Relaxed surfaces of CuAl2In2F15 (P-1)

Miller indices refer to the conventional cell with roughly a = 8.7 Å, b = 8.5 Å, c = 7.2 Å, alpha = 113.1°, beta = 108.7°, gamma = 80.7°. A slab's termination, or an adsorbate's site, needn't be the most stable one. Unless it was free, the lattice is the bulk crystal's, which may come from another functional.

A (120) slab (20 Al, 10 Cu, 150 F and 20 In atoms, net moment 0.3 μB), relaxed in r2SCAN+rVV10 with the first 72 atoms held:
200
Lattice="7.2319 0 0 2.2253 17.9733 0 0 0 32.2853" pbc="T T F"
Al 6.964 0.262 12.646
F 7.499 15.096 12.944
F 5.236 16.242 12.947
F 2.491 5.615 12.986
F 0.977 7.825 13.037
F 1.909 12.599 13.033
F 1.391 0.763 13.093
F 6.334 1.885 13.086
F 4.74 4.359 13.069
F 4.15 11.391 13.091
F 5.824 9.085 13.217
F 2.713 3.34 14.206
F 6.106 6.658 14.221
F 2.13 10.383 14.225
F 5.541 14 14.152
F 3.336 7.767 14.342
F 8.904 17.646 14.357
F 3.908 0.782 14.478
F 7.301 4.1 14.493
F 6.699 11.413 14.547
F 2.877 15.03 14.474
F 6.415 16.329 15.482
F 5.274 3.081 15.63
F 3.681 5.555 15.613
F 1.392 6.677 15.606
F 8.09 14.022 15.608
F 0.292 1.825 15.713
F 3.099 12.814 15.666
F 4.031 17.588 15.663
F 7.004 9.171 15.752
F 4.741 10.317 15.756
Cu 0 0 16.143
Cu 3.616 0 16.143
Al 6.938 3.502 16.147
Al 3.051 7.178 16.053
In 6.687 7.156 16.149
In 2.77 10.818 16.137
In 6.111 14.378 16.114
Al 2.52 14.471 16.138
In 3.347 3.596 16.171
Al 6.406 10.796 16.233
F 4.716 7.656 16.53
F 2.453 8.802 16.533
F 5.426 0.386 16.623
F 6.358 5.159 16.619
F 9.166 16.149 16.572
F 1.367 3.951 16.677
F 8.065 11.296 16.679
F 5.777 12.418 16.673
F 4.183 14.892 16.655
F 3.042 1.645 16.803
F 2.759 6.56 17.738
F 6.58 2.943 17.811
F 2.156 13.873 17.792
F 5.549 17.192 17.807
F 0.553 0.327 17.928
F 6.122 10.206 17.943
F 3.916 3.973 18.133
F 7.327 7.59 18.06
F 3.351 11.315 18.064
F 6.744 14.634 18.08
F 3.633 8.889 19.068
F 5.307 6.582 19.194
F 8.481 10.148 19.249
F 4.717 13.615 19.216
F 3.123 16.089 19.199
F 8.066 17.21 19.193
F 4.222 1.731 19.338
F 1.959 2.877 19.342
F 7.548 5.374 19.252
F 6.966 12.358 19.299
Al 2.493 17.711 19.639
F 6.93 4.463 7.223
F 3.669 0.83 7.317
F 6.247 11.983 7.312
F 2.962 8.327 7.382
F 8.928 16.39 7.736
F 2.285 13.316 8.094
F 4.689 3.654 8.298
F 1.419 0.072 8.4
F 6.281 9.647 8.385
F 4.078 11.005 8.379
F 6.827 2.194 8.465
F 3.015 6.059 8.527
F 8.056 7.325 8.526
F 5.764 16.597 8.492
F 7.236 14.475 8.575
Al 6.431 3.955 8.762
Al 5.805 11.389 8.836
Al 3.122 0.39 8.866
Al 2.532 7.797 8.939
In 6.709 0.188 9.016
Cu 9.014 14.956 8.987
In 2.857 4.099 9.051
In 6.138 7.725 9.066
In 2.225 11.491 9.056
Cu 5.489 14.869 9.102
F 5.849 5.713 9.198
F 2.598 2.099 9.319
F 3.652 15.263 9.279
F 0.875 4.337 9.42
F 1.918 9.463 9.398
F 5.155 13.049 9.399
F 7.491 11.722 9.482
F 4.786 0.66 9.555
F 4.21 8.122 9.559
F 8.545 16.366 10.101
F 6.039 3.518 10.511
F 5.491 10.776 10.548
F 1.76 13.903 10.576
F 4.916 17.871 10.582
F 2.209 7.201 10.713
F 6.118 15.254 10.836
F 3.469 4.557 10.934
F 6.735 8.277 10.943
F 7.254 0.816 10.951
F 2.925 11.552 10.964
F 6.954 5.801 11.873
F 1.417 3.497 12.021
F 8.064 10.542 12.029
F 6.452 12.998 12.022
F 4.17 14.125 12.009
F 3.647 2.291 12.063
F 4.593 7.062 12.071
F 3.073 9.269 12.129
F 2.605 16.602 12.244
F 7.521 17.745 12.208
In 3.318 0.284 12.523
In 6.658 3.836 12.494
Cu 2.778 7.443 12.531
In 6.118 11.029 12.543
In 2.225 14.591 12.535
Al 5.824 14.617 12.498
Al 3.076 3.94 12.572
Cu 6.401 7.441 12.573
Al 2.489 10.941 12.583
In 3.339 6.944 19.742
Al 6.968 7.032 19.702
Cu 3.056 10.533 19.713
Al 6.382 14.034 19.714
Al 3.633 3.356 19.787
In 7.232 3.382 19.751
Cu 6.679 10.53 19.754
In 2.799 14.137 19.791
In 6.139 17.69 19.762
F 6.852 1.371 20.041
F 1.937 0.228 20.077
F 6.384 8.704 20.156
F 4.865 10.912 20.214
F 5.811 15.682 20.223
F 5.287 3.848 20.276
F 3.005 4.976 20.264
F 1.393 7.431 20.256
F 8.04 14.476 20.265
F 2.503 12.172 20.413
F 6.532 6.421 21.322
F 2.722 9.697 21.343
F 2.203 17.157 21.334
F 3.339 2.719 21.449
F 5.989 13.417 21.351
F 7.248 10.772 21.572
F 4.541 0.102 21.703
F 7.697 4.07 21.709
F 3.966 7.197 21.737
F 3.418 14.456 21.775
F 0.912 1.607 22.185
F 5.247 9.851 22.726
F 4.671 17.313 22.73
F 1.966 6.251 22.803
F 4.303 4.924 22.887
F 7.54 8.51 22.887
F 8.582 13.636 22.865
F 5.805 2.711 23.006
F 6.859 15.874 22.966
F 3.608 12.26 23.087
Cu 3.969 3.104 23.183
In 7.232 6.483 23.229
In 3.319 10.248 23.219
In 6.6 13.875 23.234
Cu 0.443 3.017 23.298
Al 6.925 10.177 23.346
In 2.749 17.785 23.27
Al 3.652 6.585 23.45
Al 6.335 17.583 23.419
Al 3.026 14.019 23.523
F 2.221 3.498 23.71
F 3.693 1.376 23.793
F 1.401 10.649 23.759
F 6.442 11.914 23.758
F 2.63 15.779 23.821
F 5.379 6.968 23.907
F 3.176 8.326 23.9
F 8.038 17.901 23.885
F 4.768 14.319 23.988
F 7.172 4.657 24.192
F 0.529 1.583 24.549
F 6.495 9.646 24.903
F 3.21 5.99 24.973
F 5.788 17.143 24.968
F 2.527 13.51 25.063
